Relaxed surfaces of Sr4InO5 (I4)

Miller indices refer to the conventional cell with roughly a = 8.2 Å, c = 5.2 Å. A slab's termination, or an adsorbate's site, needn't be the most stable one. Unless it was free, the lattice is the bulk crystal's, which may come from another functional.

A (130) slab with O added as an adsorbate (In3O16Sr12), relaxed in RPBE with the first 20 atoms held:
31
Lattice="5.2618 0 0 2.6309 13.0406 0 0 0 20.6793" pbc="T T F"
O 5.223 2.613 6.533
Sr 5.25 5.269 6.452
In 2.675 7.688 6.52
Sr 5.226 10.297 6.502
Sr 5.207 0.034 6.606
Sr 2.604 2.668 6.563
O 2.618 5.13 6.588
O 4.855 7.81 6.579
O 2.583 10.681 6.574
O 2.49 0.038 6.979
In 2.709 0 9.09
O 4.908 0 9.09
O 2.631 2.64 9.089
Sr 5.26 2.61 9.12
Sr 2.63 5.247 9.088
O 5.262 5.215 9.058
O 2.631 7.825 9.121
Sr 5.26 7.794 9.091
Sr 2.63 10.431 9.059
O 5.262 10.401 9.091
O 5.098 12.85 11.18
O 3.133 5.379 11.417
Sr 5.175 0.036 11.571
O 5.267 2.384 11.574
O 5.27 7.759 11.592
O 2.58 10.34 11.638
Sr 5.21 10.377 11.611
In 5.139 5.487 11.721
Sr 2.555 7.753 11.86
Sr 2.345 3.101 12.071
O 1.09 4.911 13.187

A (130) slab with Cl added as an adsorbate (ClIn3O15Sr12), relaxed in RPBE with the first 20 atoms held:
31
Lattice="5.2618 0 0 2.6309 13.0406 0 0 0 20.6793" pbc="T T F"
O 5.223 2.613 6.533
Sr 5.25 5.269 6.452
In 2.675 7.688 6.52
Sr 5.226 10.297 6.502
Sr 5.207 0.034 6.606
Sr 2.604 2.668 6.563
O 2.618 5.13 6.588
O 4.855 7.81 6.579
O 2.583 10.681 6.574
O 2.49 0.038 6.979
In 2.709 0 9.09
O 4.908 0 9.09
O 2.631 2.64 9.089
Sr 5.26 2.61 9.12
Sr 2.63 5.247 9.088
O 5.262 5.215 9.058
O 2.631 7.825 9.121
Sr 5.26 7.794 9.091
Sr 2.63 10.431 9.059
O 5.262 10.401 9.091
O 5.002 12.961 11.134
In 5.413 5.252 11.403
O 5.182 3.096 11.566
O 2.313 5.264 11.593
O 5.177 7.498 11.613
O 2.559 10.443 11.639
Sr 5.207 10.493 11.617
Sr 2.616 7.728 11.761
Sr 7.794 12.968 11.773
Sr 2.651 2.783 11.923
Cl 3.505 0.814 14.017

A (100) slab with O added as an adsorbate (In4O21Sr16), relaxed in RPBE with the first 22 atoms held:
41
Lattice="8.2476 0 0 0 10.5237 0 0 0 23.6476" pbc="T T F"
In 0.334 2.728 6.583
O 0.283 0.641 6.709
Sr 2.42 10.398 7.255
O 2.632 2.833 7.423
Sr 2.608 5.4 7.359
O 2.775 7.856 7.466
Sr 4.947 2.623 8.172
Sr 5.016 8.029 8.222
O 4.783 0.152 8.57
O 4.822 5.402 8.587
Sr 7.474 0.022 8.818
O 7.414 2.631 8.955
Sr 7.363 5.321 8.96
O 7.414 7.893 8.955
O 1.619 0 9.74
Sr 1.657 2.632 9.719
O 1.619 5.262 9.74
Sr 1.657 7.894 9.719
O 4.124 2.984 10.574
In 4.124 5.183 10.574
O 4.124 8.246 10.574
In 4.124 10.445 10.574
Sr 6.555 2.637 11.309
O 6.429 5.342 11.341
O 6.395 0.064 11.391
Sr 6.646 7.979 11.442
O 0.884 7.948 12.11
O 0.794 2.698 12.222
Sr 0.858 0.001 12.316
Sr 0.858 5.382 12.327
O 3.395 0.189 12.584
O 3.407 5.379 12.582
Sr 3.348 2.711 12.943
Sr 3.278 7.967 12.899
O 5.66 2.724 13.694
O 5.516 7.968 13.677
Sr 5.787 5.494 13.856
Sr 5.768 10.449 13.872
In 7.822 2.705 14.234
O 8.015 0.698 14.448
O 8.032 4.711 14.455

A (100) slab with Cl added as an adsorbate (ClIn4O20Sr16), relaxed in RPBE with the first 22 atoms held:
41
Lattice="8.2476 0 0 0 10.5237 0 0 0 23.6476" pbc="T T F"
In 0.334 2.728 6.583
O 0.283 0.641 6.709
Sr 2.42 10.398 7.255
O 2.632 2.833 7.423
Sr 2.608 5.4 7.359
O 2.775 7.856 7.466
Sr 4.947 2.623 8.172
Sr 5.016 8.029 8.222
O 4.783 0.152 8.57
O 4.822 5.402 8.587
Sr 7.474 0.022 8.818
O 7.414 2.631 8.955
Sr 7.363 5.321 8.96
O 7.414 7.893 8.955
O 1.619 0 9.74
Sr 1.657 2.632 9.719
O 1.619 5.262 9.74
Sr 1.657 7.894 9.719
O 4.124 2.984 10.574
In 4.124 5.183 10.574
O 4.124 8.246 10.574
In 4.124 10.445 10.574
O 6.375 0.048 11.402
Sr 6.532 2.656 11.356
O 6.501 5.319 11.378
Sr 6.606 7.917 11.473
O 0.857 7.902 12.103
Sr 0.875 5.375 12.22
O 0.782 2.784 12.317
Sr 0.817 10.496 12.286
O 3.384 5.477 12.473
O 3.375 0.188 12.594
Sr 3.22 8.014 12.922
Sr 3.299 2.705 13.115
O 5.754 2.82 13.712
O 5.462 7.897 13.697
Sr 5.742 10.367 13.897
Sr 5.387 5.455 13.982
O 7.969 0.534 14.366
In 7.856 2.593 14.373
Cl 2.929 4.55 15.456

A (100) slab with Cl added as an adsorbate (ClIn4O20Sr16), relaxed in RPBE with the first 22 atoms held:
41
Lattice="8.2476 0 0 0 10.5237 0 0 0 23.6476" pbc="T T F"
In 0.334 2.728 6.583
O 0.283 0.641 6.709
Sr 2.42 10.398 7.255
O 2.632 2.833 7.423
Sr 2.608 5.4 7.359
O 2.775 7.856 7.466
Sr 4.947 2.623 8.172
Sr 5.016 8.029 8.222
O 4.783 0.152 8.57
O 4.822 5.402 8.587
Sr 7.474 0.022 8.818
O 7.414 2.631 8.955
Sr 7.363 5.321 8.96
O 7.414 7.893 8.955
O 1.619 0 9.74
Sr 1.657 2.632 9.719
O 1.619 5.262 9.74
Sr 1.657 7.894 9.719
O 4.124 2.984 10.574
In 4.124 5.183 10.574
O 4.124 8.246 10.574
In 4.124 10.445 10.574
O 6.347 0.065 11.377
Sr 6.573 2.632 11.381
O 6.478 5.337 11.38
Sr 6.624 7.98 11.439
O 0.869 7.931 12.043
Sr 0.869 5.389 12.23
O 0.79 2.771 12.318
Sr 0.843 10.492 12.29
O 3.38 0.208 12.585
O 3.407 5.384 12.568
Sr 3.206 7.971 12.918
Sr 3.345 2.704 12.992
O 5.438 7.93 13.645
O 5.747 2.858 13.763
Sr 5.7 5.523 13.847
Sr 5.715 10.349 13.906
O 7.937 0.441 14.338
In 7.886 2.52 14.441
Cl 0.161 5.556 15.092

A (130) slab with C added as an adsorbate (CIn3O15Sr12), relaxed in RPBE with the first 20 atoms held:
31
Lattice="5.2618 0 0 2.6309 13.0406 0 0 0 20.6793" pbc="T T F"
O 5.223 2.613 6.533
Sr 5.25 5.269 6.452
In 2.675 7.688 6.52
Sr 5.226 10.297 6.502
Sr 5.207 0.034 6.606
Sr 2.604 2.668 6.563
O 2.618 5.13 6.588
O 4.855 7.81 6.579
O 2.583 10.681 6.574
O 2.49 0.038 6.979
In 2.709 0 9.09
O 4.908 0 9.09
O 2.631 2.64 9.089
Sr 5.26 2.61 9.12
Sr 2.63 5.247 9.088
O 5.262 5.215 9.058
O 2.631 7.825 9.121
Sr 5.26 7.794 9.091
Sr 2.63 10.431 9.059
O 5.262 10.401 9.091
O 5.219 2.789 11.623
O 2.252 5.006 11.606
In 5.346 5.036 11.585
Sr 2.629 2.614 11.666
Sr 5.215 10.923 11.746
Sr 5.241 0.352 11.846
O 2.627 10.92 11.866
O 2.644 0.195 12.32
C 2.739 9.703 12.391
Sr 2.826 7.027 12.462
O 6.893 9.182 12.826

A (100) slab with C added as an adsorbate (CIn4O20Sr16), relaxed in RPBE with the first 22 atoms held:
41
Lattice="8.2476 0 0 0 10.5237 0 0 0 23.6476" pbc="T T F"
In 0.334 2.728 6.583
O 0.283 0.641 6.709
Sr 2.42 10.398 7.255
O 2.632 2.833 7.423
Sr 2.608 5.4 7.359
O 2.775 7.856 7.466
Sr 4.947 2.623 8.172
Sr 5.016 8.029 8.222
O 4.783 0.152 8.57
O 4.822 5.402 8.587
Sr 7.474 0.022 8.818
O 7.414 2.631 8.955
Sr 7.363 5.321 8.96
O 7.414 7.893 8.955
O 1.619 0 9.74
Sr 1.657 2.632 9.719
O 1.619 5.262 9.74
Sr 1.657 7.894 9.719
O 4.124 2.984 10.574
In 4.124 5.183 10.574
O 4.124 8.246 10.574
In 4.124 10.445 10.574
O 6.312 0.039 11.409
O 6.451 5.344 11.374
Sr 6.58 7.98 11.438
Sr 6.534 2.628 11.547
O 0.828 2.402 12.123
O 0.868 7.935 12.131
Sr 0.907 5.566 12.178
Sr 0.775 10.409 12.403
O 3.341 0.112 12.599
O 3.416 5.461 12.553
Sr 3.297 8.023 12.908
Sr 3.272 2.641 13.037
C 0.65 3.282 13.106
O 5.511 7.855 13.687
Sr 5.622 5.39 13.77
O 5.456 2.755 13.87
Sr 5.67 10.402 13.93
O 7.831 0.596 14.337
In 7.516 2.603 15.016

A (100) slab with C added as an adsorbate (CIn4O20Sr16), relaxed in RPBE with the first 22 atoms held:
41
Lattice="8.2476 0 0 0 10.5237 0 0 0 23.6476" pbc="T T F"
In 0.334 2.728 6.583
O 0.283 0.641 6.709
Sr 2.42 10.398 7.255
O 2.632 2.833 7.423
Sr 2.608 5.4 7.359
O 2.775 7.856 7.466
Sr 4.947 2.623 8.172
Sr 5.016 8.029 8.222
O 4.783 0.152 8.57
O 4.822 5.402 8.587
Sr 7.474 0.022 8.818
O 7.414 2.631 8.955
Sr 7.363 5.321 8.96
O 7.414 7.893 8.955
O 1.619 0 9.74
Sr 1.657 2.632 9.719
O 1.619 5.262 9.74
Sr 1.657 7.894 9.719
O 4.124 2.984 10.574
In 4.124 5.183 10.574
O 4.124 8.246 10.574
In 4.124 10.445 10.574
Sr 6.619 2.549 11.395
Sr 6.668 8.002 11.441
O 6.586 5.325 11.463
O 6.889 10.519 11.659
Sr 0.931 5.34 12.141
O 0.949 7.834 12.08
Sr 0.953 10.485 12.08
O 0.896 2.722 12.238
O 3.481 5.378 12.652
Sr 3.245 8.006 13.008
Sr 3.413 2.685 13.057
O 5.543 7.957 13.708
O 5.873 2.526 13.76
Sr 5.716 5.531 13.76
Sr 6.121 10.435 13.987
In 8.089 2.954 14.476
C 1.613 0.217 14.691
O 0.301 0.557 14.702
O 2.452 1.164 14.865

A (130) slab with CO added as an adsorbate (CIn3O16Sr12), relaxed in RPBE with the first 20 atoms held:
32
Lattice="5.2618 0 0 2.6309 13.0406 0 0 0 20.6793" pbc="T T F"
O 5.223 2.613 6.533
Sr 5.25 5.269 6.452
In 2.675 7.688 6.52
Sr 5.226 10.297 6.502
Sr 5.207 0.034 6.606
Sr 2.604 2.668 6.563
O 2.618 5.13 6.588
O 4.855 7.81 6.579
O 2.583 10.681 6.574
O 2.49 0.038 6.979
In 2.709 0 9.09
O 4.908 0 9.09
O 2.631 2.64 9.089
Sr 5.26 2.61 9.12
Sr 2.63 5.247 9.088
O 5.262 5.215 9.058
O 2.631 7.825 9.121
Sr 5.26 7.794 9.091
Sr 2.63 10.431 9.059
O 5.262 10.401 9.091
O 5.075 12.912 11.169
O 5.331 2.401 11.628
O 2.209 5.337 11.624
O 5.261 7.912 11.605
O 2.574 10.415 11.636
Sr 5.214 10.388 11.619
Sr 7.775 12.872 11.644
Sr 2.623 7.816 11.74
In 5.313 5.574 11.774
Sr 2.622 2.905 12.02
C 5.485 2.313 13.009
O 4.492 1.765 13.587

A (100) slab with CO added as an adsorbate (CIn4O21Sr16), relaxed in RPBE with the first 22 atoms held:
42
Lattice="8.2476 0 0 0 10.5237 0 0 0 23.6476" pbc="T T F"
In 0.334 2.728 6.583
O 0.283 0.641 6.709
Sr 2.42 10.398 7.255
O 2.632 2.833 7.423
Sr 2.608 5.4 7.359
O 2.775 7.856 7.466
Sr 4.947 2.623 8.172
Sr 5.016 8.029 8.222
O 4.783 0.152 8.57
O 4.822 5.402 8.587
Sr 7.474 0.022 8.818
O 7.414 2.631 8.955
Sr 7.363 5.321 8.96
O 7.414 7.893 8.955
O 1.619 0 9.74
Sr 1.657 2.632 9.719
O 1.619 5.262 9.74
Sr 1.657 7.894 9.719
O 4.124 2.984 10.574
In 4.124 5.183 10.574
O 4.124 8.246 10.574
In 4.124 10.445 10.574
O 6.38 0.06 11.395
Sr 6.581 2.621 11.407
O 6.475 5.35 11.412
Sr 6.655 8.002 11.416
O 0.837 2.794 12.107
O 0.882 7.9 12.11
Sr 0.853 5.327 12.166
Sr 0.778 0.061 12.31
O 3.351 0.16 12.562
O 3.383 5.433 12.551
Sr 3.241 2.64 12.927
Sr 3.147 8.022 12.934
O 5.546 2.806 13.737
O 5.746 7.995 13.743
Sr 5.525 5.266 13.883
Sr 5.741 0.182 14.042
O 7.996 0.766 14.347
In 7.972 2.831 14.562
C 5.092 8.186 14.944
O 4.492 7.141 15.377

A (100) slab with CO added as an adsorbate (CIn4O21Sr16), relaxed in RPBE with the first 22 atoms held:
42
Lattice="8.2476 0 0 0 10.5237 0 0 0 23.6476" pbc="T T F"
In 0.334 2.728 6.583
O 0.283 0.641 6.709
Sr 2.42 10.398 7.255
O 2.632 2.833 7.423
Sr 2.608 5.4 7.359
O 2.775 7.856 7.466
Sr 4.947 2.623 8.172
Sr 5.016 8.029 8.222
O 4.783 0.152 8.57
O 4.822 5.402 8.587
Sr 7.474 0.022 8.818
O 7.414 2.631 8.955
Sr 7.363 5.321 8.96
O 7.414 7.893 8.955
O 1.619 0 9.74
Sr 1.657 2.632 9.719
O 1.619 5.262 9.74
Sr 1.657 7.894 9.719
O 4.124 2.984 10.574
In 4.124 5.183 10.574
O 4.124 8.246 10.574
In 4.124 10.445 10.574
O 6.38 0.076 11.408
Sr 6.633 2.618 11.437
O 6.47 5.317 11.454
Sr 6.62 8 11.456
O 0.849 2.776 12.07
Sr 0.871 5.33 12.142
O 0.839 7.849 12.071
Sr 0.78 0.023 12.254
O 3.358 0.188 12.56
O 3.357 5.428 12.561
Sr 3.167 8.112 12.897
Sr 3.135 2.647 12.994
O 5.41 7.977 13.684
Sr 5.473 5.636 13.826
O 5.561 2.683 13.903
Sr 5.798 10.379 14.009
O 8.04 0.256 14.371
C 6.294 2.997 14.999
In 0.359 2.14 15.172
O 5.928 4.007 15.671

A (100) slab with CO added as an adsorbate (CIn4O21Sr16), relaxed in RPBE with the first 22 atoms held:
42
Lattice="8.2476 0 0 0 10.5237 0 0 0 23.6476" pbc="T T F"
In 0.334 2.728 6.583
O 0.283 0.641 6.709
Sr 2.42 10.398 7.255
O 2.632 2.833 7.423
Sr 2.608 5.4 7.359
O 2.775 7.856 7.466
Sr 4.947 2.623 8.172
Sr 5.016 8.029 8.222
O 4.783 0.152 8.57
O 4.822 5.402 8.587
Sr 7.474 0.022 8.818
O 7.414 2.631 8.955
Sr 7.363 5.321 8.96
O 7.414 7.893 8.955
O 1.619 0 9.74
Sr 1.657 2.632 9.719
O 1.619 5.262 9.74
Sr 1.657 7.894 9.719
O 4.124 2.984 10.574
In 4.124 5.183 10.574
O 4.124 8.246 10.574
In 4.124 10.445 10.574
Sr 6.577 2.646 11.447
O 6.437 5.36 11.408
O 6.504 0.066 11.488
Sr 6.64 8.002 11.459
O 0.816 2.767 12.134
O 0.862 7.921 12.071
Sr 0.854 0.038 12.218
Sr 0.875 5.331 12.169
O 3.425 0.159 12.531
O 3.366 5.428 12.579
Sr 3.19 8.054 12.915
Sr 3.209 2.607 13.133
O 5.437 7.975 13.68
O 5.659 2.68 13.822
Sr 5.545 5.569 13.768
Sr 5.707 10.465 13.899
O 8.125 0.099 14.66
In 7.675 3.254 14.752
C 0.502 1.209 14.936
O 1.779 1.265 14.922
